Relaxed crystal structures

Nd2CuO4 (Cmce), relaxed in r2SCAN+U:
{"group": "Cmce", "cell": {"a": 5.244, "b": 12.771, "c": 5.489}, "sites": [["Nd", "8f", 0, 0.1385, 0.4847], ["Cu", "4a", 0, 0, 0], ["O", "8e", 0.25, 0.4849, 0.25], ["O", "8f", 0, 0.1853, 0.0653]]}

Cu2V2O7 (P21/c), relaxed in r2SCAN+U:
{"group": "P2_1/c", "cell": {"a": 6.375, "b": 8.052, "c": 10.155, "beta": 95.91}, "sites": [["Cu", "4e", 0.1466, 0.1252, 0.4626], ["Cu", "4e", 0.3019, 0.3869, 0.6792], ["V", "4e", 0.3619, 0.758, 0.5243], ["V", "4e", 0.1955, 0.0207, 0.8146], ["O", "4e", 0.5978, 0.135, 0.1235], ["O", "4e", 0.4314, 0.1267, 0.4125], ["O", "4e", 0.1509, 0.3656, 0.447], ["O", "4e", 0.2683, 0.3541, 0.1942], ["O", "4e", 0.6833, 0.3799, 0.3618], ["O", "4e", 0.0267, 0.0828, 0.2409], ["O", "4e", 0.8571, 0.3844, 0.0071]]}

CuTiO3 (Ibca), relaxed in r2SCAN+U:
{"group": "Ibca", "cell": {"a": 9.414, "b": 9.477, "c": 9.436}, "sites": [["Ti", "8a", 0, 0, 0], ["Ti", "8c", 0.2955, 0, 0.25], ["Cu", "8d", 0.25, 0.2778, 0], ["Cu", "8e", 0, 0.25, 0.2818], ["O", "16f", 0.1336, 0.135, 0.9041], ["O", "16f", 0.9302, 0.1229, 0.1437], ["O", "16f", 0.155, 0.9274, 0.1235]]}
